Relaxed structures: amorphous SiO2/HfO2 with an oxide layer of 75% Ti and 25% Zr

Each slab has the added oxide between SiO2 below and HfO2 above. Learned potentials melted, quenched and relaxed it. DFT then relaxed only its middle, for up to 12 steps.

A slab (Hf24O112Si24Ti6Zr2), relaxed in r2SCAN:
168
Lattice="10.5 0 0 0 10.5 0 0 0 29" pbc="T T F"
O 0.204 5.249 5.196
O 2.096 7.242 5.329
O 9.776 2.42 5.45
O 7.37 8.236 5.534
O 7.091 1.838 5.596
O 10 7.893 5.551
O 4.869 7.239 5.665
O 8.949 10.359 5.66
Si 0.604 6.722 5.816
Si 10.411 3.842 6.032
Si 8.625 1.405 6.082
Si 8.78 8.806 6.132
O 4.255 3.054 6.201
Si 3.409 7.758 6.173
O 3.461 9.398 6.198
Si 6.324 7.329 6.386
Si 5.748 2.313 6.483
O 1.421 3.504 6.615
O 7.015 5.874 6.576
O 9.135 4.276 6.945
O 5.224 0.851 7.005
Si 2.862 2.906 7.122
Si 3.783 0.12 7.229
O 2.651 1.291 7.191
O 6.499 3.457 7.355
Si 7.624 4.631 7.399
O 0.657 6.54 7.433
O 8.755 1.414 7.725
O 3.221 7.095 7.652
O 6.136 8.044 7.85
O 8.639 8.682 7.781
Si 1.826 6.92 8.475
O 3.176 3.6 8.581
Si 7.291 8.768 8.74
O 3.758 9.966 8.69
O 7.843 4.937 8.963
O 7.026 10.352 8.988
Si 8.202 1.051 9.176
O 1.254 8.237 9.222
O 1.884 5.644 9.5
O 7.47 2.331 9.818
O 0.946 3.043 9.79
Si 2.226 4.088 9.785
O 9.682 0.79 9.916
Si 7.343 3.93 10.184
O 7.507 8.044 10.156
Si 3.368 10.389 10.245
O 1.86 0.596 10.278
Si 0.534 1.595 10.463
O 5.81 4.154 10.654
Ti 1.16 8.69 11.004
O 3.063 8.983 11.04
O 3.145 3.909 11.099
O 4.483 0.598 11.213
O 8.379 4.167 11.392
O 4.372 6.191 11.489
Si 4.559 4.581 11.603
Si 7.48 8.53 11.699
O 6.813 10.017 11.783
O 1.472 7.257 11.852
O 0.106 1.998 11.961
O 9.031 8.514 12.218
Si 5.465 0.114 12.484
Ti 9.561 3.392 12.513
O 0.675 9.811 12.456
Zr 3.419 7.493 12.572
O 6.603 7.596 12.647
O 0.3 4.644 12.887
O 4.727 4.154 13.159
O 4.673 9.295 13.184
Si 9.84 9.491 13.258
O 8.877 0.198 13.627
O 2.587 5.804 13.585
O 5.871 1.116 13.682
O 8.738 2.912 13.998
Si 1.189 5.159 14.09
O 2.488 8.393 14.258
Ti 6.063 7.979 14.389
O 4.869 6.671 14.473
Hf 4.007 4.851 14.847
O 10.121 8.756 14.789
Ti 8.823 1.393 15.038
O 1.911 3.97 15.029
O 0.387 6.142 15.069
O 7.709 7.651 15.089
Ti 3.673 9.711 15.086
O 3.66 0.947 15.164
O 10.473 1.557 15.645
O 5.357 9.291 15.585
Hf 5.527 1.617 15.705
Hf 1.451 7.665 15.799
Si 8.788 8.605 15.794
O 4.873 3.435 15.907
O 8.13 10.077 16.092
O 7.552 2.129 16.242
O 2.858 6.356 16.388
O 2.49 9.389 16.526
Zr 1.019 2.978 16.594
O 9.115 8.181 17.317
O 2.54 2.175 17.507
O 9.769 3.58 17.504
O 5.662 0.738 17.612
Ti 8.182 2.741 18.009
O 1.084 7.755 17.951
O 6.325 7.983 17.951
O 6.987 4.04 18.134
O 1.494 4.541 18.068
Hf 7.57 9.498 18.086
O 0.59 0.53 18.235
Hf 2.56 6.242 18.413
Hf 2.125 9.673 18.476
O 8.153 0.897 18.599
O 4.385 5.722 18.94
O 3.459 8.157 19.041
Si 2.784 2.167 19.093
O 3.318 0.594 19.358
O 4.186 2.88 19.442
O 9.353 5.92 19.446
Hf 0.007 4.339 19.51
Hf 5.339 7.614 19.549
Hf 5.392 0.956 19.561
Hf 5.709 4.329 19.605
Hf 10.215 7.661 19.569
Hf 9.882 0.65 19.736
O 8.932 9.253 19.663
O 9.35 2.668 19.754
O 1.539 2.583 20.047
O 6.223 9.606 19.967
O 1.337 6.117 20.105
O 6.563 2.467 20.155
O 6.541 6.065 20.193
O 1.024 9.401 20.153
O 0.061 0.778 21.758
O 5.309 0.777 21.759
O 0.06 4.277 21.755
O 5.309 4.278 21.76
O 0.059 7.783 21.757
O 5.31 7.776 21.756
O 2.587 7.783 21.949
O 2.588 0.782 21.952
O 7.838 0.775 21.957
O 2.588 4.28 21.954
O 7.836 4.274 21.954
O 7.837 7.779 21.955
Hf 1.474 2.531 22.24
Hf 6.722 2.524 22.243
Hf 1.474 6.032 22.237
Hf 6.723 6.026 22.242
Hf 1.471 9.532 22.238
Hf 6.723 9.527 22.243
Hf 4.057 0.778 23.343
Hf 9.311 0.776 23.345
Hf 4.059 4.279 23.345
Hf 9.31 4.276 23.341
Hf 4.057 7.78 23.34
Hf 9.31 7.779 23.343
O 0.105 2.53 23.713
O 5.354 2.527 23.717
O 0.106 6.031 23.71
O 5.356 6.031 23.716
O 0.101 9.532 23.713
O 5.348 9.527 23.711
O 2.912 2.531 23.769
O 8.163 2.527 23.77
O 2.913 6.032 23.764
O 8.165 6.026 23.765
O 2.907 9.531 23.768
O 8.159 9.528 23.776

A slab (Hf24O112Si24Ti6Zr2), relaxed in r2SCAN:
168
Lattice="10.5 0 0 0 10.5 0 0 0 29" pbc="T T F"
O 7.592 0.254 5.269
O 5.003 0.852 5.26
O 8.409 8.034 5.274
O 2.281 0.068 5.546
O 10.147 10.115 5.495
O 7.334 5.437 5.646
O 4.732 4.597 5.709
O 6.743 2.852 5.815
Si 8.635 9.6 5.797
Si 6.46 1.243 5.929
O 3.147 2.494 6.013
O 2.041 4.934 5.983
Si 3.574 0.929 6.058
O 9.927 5.965 6.079
Si 8.407 6.592 6.105
Si 6.264 4.363 6.264
Si 3.355 4.049 6.397
Si 0.918 10.482 6.444
Si 0.693 5.272 6.85
O 0.814 1.424 7.166
O 8.428 9.501 7.406
O 3.861 0.274 7.533
O 6.341 0.931 7.522
O 0.218 3.897 7.515
O 7.872 6.981 7.597
O 0.94 9.397 7.648
O 5.873 8.886 7.713
O 6.105 4.55 7.896
O 3.555 4.084 8.023
O 1.153 6.205 8.078
Si 7.405 8.448 8.101
Si 5.293 10.36 8.174
Si 0.314 2.493 8.256
O 9.287 2.164 8.649
Si 4.897 4.13 8.937
Si 0.775 9.481 9.265
O 1.211 2.388 9.621
Si 0.957 6.461 9.663
O 7.424 8.607 9.74
O 4.909 10.265 9.745
O 9.939 10.349 9.676
O 5.473 2.915 9.812
O 0.557 8.003 9.839
Si 8.959 1.171 9.87
O 4.776 5.432 9.863
O 2.197 10.003 9.884
O 7.344 1.172 10.012
O 3.933 7.936 10.162
O 2.295 6.009 10.44
O 10.332 5.611 10.466
Si 3.639 9.486 10.479
Si 3.826 6.412 10.694
Si 6.102 1.882 10.911
O 9.669 1.845 11.197
Si 0.736 2.323 11.181
Si 7.38 8.728 11.367
O 4.667 1.481 11.596
O 8.858 8.252 11.844
O 1.038 3.733 11.857
Si 0.118 5.06 11.98
O 7.229 10.23 12.03
O 6.301 7.757 12.072
O 3.611 9.734 12.076
O 1.491 1.324 12.246
O 4.267 6.197 12.227
O 6.983 2.236 12.276
O 9.247 4.619 12.645
Ti 3.342 0.937 12.739
Si 5.705 6.489 12.936
O 6.789 5.297 12.995
O 0.947 6.035 12.98
Si 7.792 0.945 13.113
Si 9.519 8.729 13.208
O 0.62 8.798 13.213
O 9.074 10.263 13.629
O 8.868 2.079 13.794
Ti 7.956 4.08 13.808
O 4 2.144 14.012
Zr 0.301 0.934 14.242
Ti 0.862 7.223 14.319
O 2.431 0.237 14.363
O 6.73 0.702 14.403
O 9.308 7.625 14.382
O 5.317 6.803 14.469
Ti 5.518 2.093 14.921
O 6.449 3.518 14.896
O 2.376 7.863 15.041
O 8.693 4.781 15.378
O 7.11 8.493 15.716
O 0.476 10.077 15.689
O 0.161 2.164 15.819
Ti 2.55 9.549 15.754
O 0.293 6.32 15.933
O 4.353 9.327 16.091
Hf 8.459 6.842 16.16
Hf 5.163 7.461 16.256
Zr 7.113 10.329 16.321
O 5.531 1.284 16.625
O 8.91 0.23 17.113
Hf 9.678 3.738 17.125
O 2.251 0.256 17.336
Ti 0.317 0.708 17.254
O 6.757 6.578 17.266
O 3.959 6.448 17.447
O 9.407 8.056 17.509
O 8.032 2.9 17.695
Hf 0.477 6.65 17.818
O 1.684 8.18 17.843
O 3.122 2.861 17.89
O 9.02 5.633 17.86
Hf 4.079 1.196 18.103
O 6.871 9.61 18.231
O 0.171 2.255 18.317
O 0.816 4.664 18.251
O 4.13 9.7 18.742
Hf 8.866 9.583 18.942
O 0.256 10.18 18.93
Hf 1.814 3.077 19.302
O 5.793 4.783 19.256
Hf 4.191 6.072 19.336
Hf 7.364 6.058 19.258
Hf 2.176 9.472 19.303
O 5.569 1.311 19.439
Hf 7.155 2.634 19.462
O 5.711 7.493 19.655
O 2.719 1.06 19.842
Hf 5.726 9.459 19.824
O 8.228 0.891 19.916
O 8.359 7.898 19.946
O 8.235 4.338 20.002
O 3.013 4.546 19.979
O 3.042 7.776 20.026
O 1.715 2.657 21.575
O 6.964 2.66 21.586
O 1.712 6.161 21.579
O 6.96 6.163 21.592
O 1.711 9.652 21.575
O 6.958 9.656 21.588
O 4.244 2.656 21.776
O 9.491 2.658 21.78
O 4.242 6.156 21.773
O 9.488 6.158 21.78
O 4.24 9.654 21.781
O 9.487 9.653 21.784
Hf 3.13 0.905 22.058
Hf 8.379 0.906 22.07
Hf 3.128 4.406 22.058
Hf 8.376 4.407 22.073
Hf 3.125 7.904 22.061
Hf 8.372 7.906 22.075
Hf 0.469 2.654 23.163
Hf 5.713 2.655 23.17
Hf 0.463 6.155 23.166
Hf 5.708 6.155 23.173
Hf 0.467 9.652 23.165
Hf 5.712 9.654 23.173
O 1.761 0.902 23.529
O 7.008 0.907 23.541
O 1.762 4.401 23.532
O 7.008 4.403 23.547
O 1.762 7.908 23.539
O 4.566 0.907 23.592
O 9.821 0.906 23.593
O 4.565 4.408 23.59
O 9.821 4.408 23.594
O 4.565 7.902 23.592
O 7.008 7.91 23.553
O 9.819 7.903 23.597

A slab (Hf24O112Si24Ti6Zr2), relaxed in r2SCAN:
168
Lattice="10.5 0 0 0 10.5 0 0 0 29" pbc="T T F"
O 1.678 7.81 5.208
O 2.26 10.498 5.441
O 1.025 2.388 5.65
O 1.518 5.007 5.706
O 9.948 6.637 5.673
O 4.038 8.484 5.86
O 7.526 5.428 5.979
Si 1.042 6.544 5.989
Si 2.509 8.99 5.966
Si 2.102 1.363 6.316
O 3.497 2.172 6.306
O 5.216 6.1 6.34
O 5.747 3.474 6.38
Si 0.705 3.779 6.425
O 9.637 4.157 6.399
O 5.687 0.768 6.466
Si 9.001 5.64 6.527
Si 6.244 4.941 6.826
Si 4.978 2.168 6.92
Si 4.938 7.596 6.868
O 6.199 8.6 7.14
O 2.074 9.091 7.518
O 1.365 6.654 7.588
Si 6.011 10.142 7.607
O 1.629 1.094 7.864
O 0.963 3.523 8.027
O 8.922 6.267 8.019
O 4.189 7.248 8.236
O 7.383 0.137 8.275
O 9.574 1.588 8.324
O 6.573 4.87 8.433
Si 1.471 7.997 8.514
O 4.911 2.234 8.563
O 4.709 10.22 8.633
Si 0.591 2.062 8.668
O 10.448 8.305 8.941
Si 8.236 1.189 9.143
Si 6.09 3.4 9.225
O 7.452 2.56 9.303
Si 9.47 7.035 9.293
Si 3.858 7.409 9.833
O 2.276 7.783 9.867
O 8.179 7.57 10.108
O 0.801 1.959 10.237
O 10.264 5.951 10.245
Si 4.378 10.284 10.242
O 4.04 6.002 10.543
O 2.905 0.418 10.603
O 8.642 0.535 10.589
O 4.521 8.692 10.615
O 5.759 3.816 10.715
O 3.134 3.091 10.772
Si 2.196 1.823 11.035
O 5.371 0.677 11.219
Zr 4.203 4.448 11.719
Si 7.873 7.512 11.687
Si 10.306 5.828 11.852
O 6.45 6.831 12.01
Si 8.995 10.317 11.982
O 0.017 9.725 12.115
O 8.019 9.029 12.236
O 0.02 4.307 12.408
O 8.926 6.485 12.406
O 0.954 6.809 12.477
O 1.643 2.061 12.578
Si 5.164 1.118 12.791
O 2.496 4.589 13.04
Si 1.279 3.547 13.118
O 8.823 0.873 13.233
O 5.013 2.683 13.21
O 4.309 6.261 13.248
Ti 0.695 8.431 13.217
O 3.84 0.294 13.288
Si 5.911 6.512 13.509
O 6.326 0.402 13.692
O 6.367 5.107 14.156
O 2.253 8.615 14.155
Si 7.683 0.99 14.373
O 6.404 7.754 14.389
O 9.985 8.132 14.533
O 1.08 3.301 14.746
Ti 3.133 5.837 14.701
Ti 3.205 10.027 14.756
O 7.335 2.459 14.937
O 3.719 4.125 15.21
Hf 5.783 3.628 15.307
O 9.261 5.151 15.309
O 2.126 0.802 15.415
Ti 2.825 2.494 15.737
O 1.409 6.17 15.665
Ti 10.156 6.724 15.659
O 7.907 10.472 15.655
O 4.249 6.566 15.808
Ti 10.166 3.696 15.948
Zr 6.388 8.962 15.898
O 4.586 9.724 15.956
O 4.586 1.995 16.201
O 9.496 2.142 16.394
O 2.129 2.641 17.347
O 5.923 4.579 17.252
O 10.163 7.293 17.388
O 6.34 7.601 17.381
O 0.101 4.514 17.548
Hf 8.4 0.784 17.683
O 2.968 7.62 17.731
O 6.576 10.091 17.747
O 10.13 10.087 17.698
O 3.028 5.066 17.833
Hf 4.696 6.354 17.842
O 2.976 0.083 18.008
Hf 4.934 0.87 17.974
Hf 1.409 6.314 18.033
O 6.847 2.062 18.12
Hf 1.083 0.991 18.276
O 9.656 1.882 18.846
O 4.571 2.482 19.123
Hf 6.379 3.756 19.091
Hf 2.964 3.678 19.278
Hf 6.619 8.685 19.299
Hf 9.923 8.717 19.257
Hf 3.035 8.931 19.275
Hf 10.093 3.706 19.361
O 8.284 7.64 19.443
O 4.793 7.692 19.441
O 1.215 7.716 19.493
O 8.228 4.486 19.592
O 8.281 10.206 19.632
O 1.389 2.46 19.67
O 1.252 5.048 19.745
O 4.82 5.012 19.678
O 4.84 10.218 19.708
O 1.225 10.198 19.785
O 3.023 3.805 21.397
O 6.526 3.805 21.398
O 10.026 3.807 21.4
O 3.025 9.055 21.386
O 6.523 9.057 21.386
O 10.026 9.06 21.384
O 3.024 1.081 21.581
O 6.525 1.082 21.584
O 10.025 1.086 21.582
O 3.025 6.329 21.591
O 6.526 6.329 21.59
O 10.026 6.332 21.58
Hf 1.274 5.215 21.881
Hf 4.775 5.215 21.882
Hf 8.276 5.214 21.882
Hf 1.274 10.467 21.868
Hf 4.774 10.465 21.866
Hf 8.275 10.468 21.867
Hf 3.025 2.547 22.976
Hf 6.525 2.547 22.978
Hf 10.025 2.548 22.98
Hf 3.025 7.803 22.973
Hf 6.526 7.804 22.973
Hf 10.026 7.802 22.967
O 1.274 9.093 23.339
O 4.773 9.094 23.34
O 8.271 9.093 23.336
O 1.275 1.398 23.399
O 4.773 1.399 23.397
O 8.275 1.398 23.401
O 1.276 3.841 23.353
O 4.774 3.84 23.351
O 8.274 3.84 23.354
O 1.27 6.653 23.402
O 4.775 6.654 23.405
O 8.279 6.654 23.402

A slab (Hf24O112Si24Ti6Zr2), relaxed in r2SCAN:
168
Lattice="10.5 0 0 0 10.5 0 0 0 29" pbc="T T F"
O 5.72 2.302 5.238
O 0.426 2.668 5.173
O 3.056 2.138 5.295
O 8.345 2.953 5.325
O 6.562 4.777 5.803
Si 6.883 3.196 5.933
Si 9.728 3.36 6.033
Si 4.426 1.811 6.086
Si 1.737 2.535 6.129
O 4.343 6.039 6.128
O 10.031 4.957 6.159
O 3.531 8.483 6.206
O 1.696 6.511 6.307
O 4.562 0.267 6.462
Si 3.181 6.99 6.708
O 1.871 3.975 6.897
Si 5.746 5.693 6.852
Si 0.891 5.282 6.999
O 1.403 1.349 7.205
O 6.633 6.939 7.34
Si 4.098 9.515 7.329
O 4.299 2.592 7.509
O 6.863 2.815 7.528
O 9.836 2.84 7.588
O 9.449 0.381 8.063
Si 0.095 1.511 8.16
O 5.412 4.876 8.214
O 5.341 8.984 8.218
Si 5.512 3.273 8.328
O 3.284 7.019 8.342
O 7.892 8.933 8.39
O 0.522 5.616 8.537
Si 6.588 8.017 8.544
O 2.936 9.624 8.48
Si 8.501 10.198 9.183
Si 2.846 8.237 9.345
O 7.301 0.65 9.722
O 0.628 1.725 9.665
O 1.329 7.896 9.758
O 5.796 2.833 9.85
Si 0.627 6.44 9.891
O 6.196 7.354 9.999
O 9.404 9.714 10.414
O 9.743 6.649 10.644
Si 6.649 1.746 10.732
O 3.785 8.214 10.659
O 1.515 5.394 10.781
Si 1.322 1.638 11.112
O 2.937 1.625 11.084
Si 5.055 7.355 11.172
O 4.508 5.865 11.634
O 5.471 1.108 11.667
O 7.784 2.313 11.736
O 0.83 0.303 11.862
O 0.879 2.998 11.912
Si 10.024 9.832 11.898
Si 1.003 4.581 12.062
Si 4.104 1.777 12.208
O 7.962 7.202 12.202
Si 9.565 6.928 12.287
O 10.435 8.347 12.409
O 4.301 3.389 12.482
O 10.117 5.231 12.629
O 5.603 7.998 12.571
Si 3.912 4.905 12.782
O 8.935 0.036 12.861
O 2.256 4.989 13.086
Ti 8.37 1.695 13.427
Si 6.938 7.558 13.38
O 3.71 1.077 13.598
O 9.466 6.853 14.079
O 6.726 6.13 14.207
O 9.86 2.19 14.343
O 7.584 3.5 14.278
O 4.253 5.407 14.299
O 7.414 8.561 14.541
O 2.922 7.821 14.692
O 7.275 1.025 14.8
Zr 8.982 4.889 14.784
Zr 1.909 6.069 15.123
O 0.443 4.545 15.212
Si 5.496 5.883 15.26
Ti 3.641 1.203 15.412
O 2.224 2.332 15.598
O 5.02 9.91 15.618
Ti 9.466 7.804 15.688
O 0.663 7.453 15.947
Hf 0.359 2.597 16.048
Ti 3.789 8.598 15.995
Hf 7 9.908 15.993
O 5.047 2.084 16.101
Hf 6.963 2.669 16.066
O 5.126 7.188 16.117
O 5.887 4.641 16.218
O 9.075 9.578 16.226
O 2.621 10.328 16.302
O 8.666 6.276 16.431
O 8.885 3.661 16.519
O 2.697 5.445 16.709
O 7.484 0.972 17.425
O 0.101 0.936 17.654
O 3.121 8.459 17.793
O 0.647 3.415 17.914
O 7.369 8.963 17.912
O 7.006 3.394 18.091
Hf 1.725 10.053 18.092
Hf 5.288 4.597 18.246
O 0.038 8.908 18.166
Ti 8.972 10.101 18.231
O 3.614 3.342 18.256
Hf 8.713 5.02 18.273
O 0.126 5.828 18.252
Hf 1.999 4.916 18.544
O 6.795 5.97 18.557
O 4.021 5.9 18.954
O 2.168 1.123 19.315
O 5.223 1.152 19.447
Hf 7.068 2.009 19.51
Hf 0.203 2.247 19.465
Hf 7.186 7.727 19.507
O 8.906 1.009 19.571
Hf 0.094 7.422 19.579
Hf 3.521 7.682 19.604
Ti 3.751 2.193 19.671
O 9.015 3.589 19.825
O 8.828 6.451 19.783
O 1.848 6.444 19.899
O 5.36 8.509 19.997
O 1.877 8.983 19.988
O 8.843 8.957 19.972
O 1.816 3.564 20.112
O 5.442 3.593 20.062
O 0.128 2.433 21.669
O 3.63 2.433 21.666
O 7.138 2.431 21.669
O 0.127 7.684 21.658
O 3.629 7.685 21.659
O 7.133 7.68 21.661
O 7.131 10.208 21.85
O 0.126 4.958 21.861
O 3.627 4.957 21.862
O 7.13 4.957 21.861
O 0.127 10.211 21.852
O 3.632 10.211 21.855
Hf 1.877 9.097 22.139
Hf 5.38 9.094 22.142
Hf 8.879 9.091 22.139
Hf 1.875 3.844 22.151
Hf 5.378 3.845 22.153
Hf 8.878 3.84 22.156
Hf 0.128 1.176 23.248
Hf 3.631 1.18 23.247
Hf 7.131 1.173 23.248
Hf 0.127 6.432 23.244
Hf 3.626 6.433 23.245
Hf 7.129 6.43 23.247
O 1.88 2.47 23.622
O 5.378 2.471 23.622
O 8.879 2.468 23.631
O 1.875 7.724 23.611
O 5.375 7.725 23.617
O 8.878 7.723 23.617
O 1.878 0.029 23.667
O 5.383 0.029 23.671
O 8.877 0.024 23.668
O 1.875 5.283 23.675
O 5.378 5.285 23.674
O 8.876 5.281 23.678

A slab (Hf24O112Si24Ti6Zr2), relaxed in r2SCAN:
168
Lattice="10.5 0 0 0 10.5 0 0 0 29" pbc="T T F"
O 8.34 2.939 5.224
O 9.342 5.638 5.463
O 2.795 9.296 5.654
O 4.373 0.968 5.812
O 0.444 3.66 5.822
O 0.24 7.899 5.787
Si 9.357 4.074 5.91
O 2.63 5.498 5.928
O 7.881 7.636 6.184
O 5.598 9.187 6.234
Si 9.432 7.019 6.331
O 2.979 3.093 6.429
O 5.832 3.13 6.352
Si 4.148 9.952 6.359
O 5.072 6.774 6.522
Si 1.552 8.604 6.527
Si 7.42 2.819 6.632
Si 1.805 4.212 6.554
Si 4.413 2.364 6.66
Si 6.339 7.835 6.798
Si 3.541 6.37 6.977
O 8.438 3.956 7.308
O 2.469 7.542 7.391
O 0.802 9.751 7.39
O 7.462 1.465 7.565
O 9.897 6.681 7.871
O 1.189 4.68 8.011
O 3.784 10.035 7.952
O 4.423 2.023 8.249
O 3.766 5.393 8.251
O 6.7 7.83 8.376
Si 0.62 0.262 8.63
O 9.77 1.144 8.616
O 1.883 1.278 8.63
Si 3.447 0.871 8.813
Si 0.252 5.694 8.871
Si 8.202 1.289 9.02
O 7.535 5.548 9.286
O 7.905 2.721 9.719
Si 4.501 5.197 9.692
Si 6.77 6.927 9.683
O 5.639 4.012 9.777
O 9.97 4.598 9.845
Si 7.235 4.136 10.038
O 5.201 6.613 10.005
O 0.9 6.702 9.976
O 0.592 9.984 10.009
O 7.807 0.136 10.078
O 3.619 0.581 10.374
O 7.332 7.571 11.011
O 3.672 4.877 11.052
Si 9.599 4.481 11.428
Si 0.45 7.025 11.518
Si 7.337 0.345 11.634
O 5.856 0.988 11.605
O 7.9 4.412 11.564
Si 0.581 9.837 11.606
O 10.254 8.458 11.766
O 4.624 9.09 11.841
Si 3.574 10.32 11.8
O 2.119 9.69 12.041
O 9.931 5.909 12.068
O 10.232 3.289 12.281
O 8.05 1.584 12.403
O 10.429 0.506 12.498
Si 4.449 4.82 12.491
O 1.738 7.009 12.456
Zr 6.093 8.048 12.534
O 7.362 9.592 12.614
O 5.385 3.5 12.757
O 5.65 5.916 12.78
O 3.764 0.889 13.05
Ti 5.342 1.714 13.189
Ti 9.537 1.884 13.322
O 3.291 4.829 13.552
Ti 7.235 4.853 13.71
Si 1.87 7.469 14.005
O 3.49 7.642 14.085
O 8.121 6.3 14.232
O 8.302 3.398 14.273
O 0.982 8.722 14.5
O 6.131 8.094 14.659
O 6.036 1.594 14.896
O 1.514 6.142 14.914
O 9.419 1.002 15.025
Si 2.659 5.001 15.018
O 1.502 0.843 15.265
O 6.377 4.609 15.291
O 2.181 3.528 15.39
Ti 0.149 10.126 15.417
Ti 4.554 7.45 15.548
Hf 7.706 7.44 15.821
Hf 7.14 2.877 15.886
O 3.831 5.565 16.034
O 9.137 8.76 15.956
Ti 2.016 2.072 16.476
O 3.805 8.697 16.483
O 5.849 7.118 17.058
O 0.348 10.246 17.382
O 0.685 2.688 17.505
O 8.33 2.832 17.59
O 5.784 3.129 17.567
O 2.867 0.672 17.653
O 8.396 6.941 17.669
O 0.664 7.129 17.724
O 3.238 3.216 17.791
Hf 4.435 4.93 18.037
O 8.38 10.307 18.049
Hf 9.806 8.498 18.057
O 5.494 10.306 18.101
Zr 9.707 1.405 18.215
Hf 4.645 8.426 18.293
Hf 4.59 1.598 18.36
O 3.496 6.689 18.418
O 6.138 5.129 19.11
Hf 1.709 6.879 19.343
Hf 7.3 3.337 19.368
Hf 7.466 6.669 19.434
Hf 1.943 10.389 19.407
Hf 1.877 3.337 19.459
O 0.976 5.03 19.524
Hf 7.068 10.256 19.494
O 6.189 8.328 19.584
O 0.757 8.775 19.602
O 0.729 1.477 19.671
O 6.109 1.644 19.721
O 3.569 4.582 19.842
O 3.349 8.83 19.791
O 8.601 1.63 19.901
O 8.52 4.95 19.908
O 8.682 8.405 19.857
O 3.37 1.523 19.957
O 2.218 3.27 21.546
O 7.47 3.27 21.536
O 2.219 6.769 21.547
O 7.471 6.769 21.536
O 2.218 10.272 21.547
O 7.469 10.271 21.537
O 4.744 3.265 21.741
O 9.997 3.267 21.736
O 4.744 6.765 21.739
O 9.998 6.767 21.734
O 4.744 10.266 21.741
O 9.996 10.265 21.738
Hf 3.631 1.516 22.033
Hf 8.883 1.516 22.021
Hf 3.631 5.015 22.033
Hf 8.883 5.016 22.021
Hf 3.632 8.515 22.032
Hf 8.884 8.515 22.021
Hf 0.966 3.265 23.129
Hf 6.22 3.265 23.123
Hf 0.966 6.765 23.128
Hf 6.22 6.764 23.122
Hf 0.966 10.265 23.129
Hf 6.22 10.264 23.123
O 2.26 1.519 23.506
O 7.513 1.518 23.493
O 10.319 1.516 23.549
O 2.26 5.016 23.504
O 7.513 5.018 23.491
O 2.261 8.518 23.503
O 7.512 8.517 23.491
O 5.073 1.515 23.554
O 5.073 5.015 23.554
O 10.319 5.017 23.55
O 5.073 8.514 23.554
O 10.319 8.514 23.551
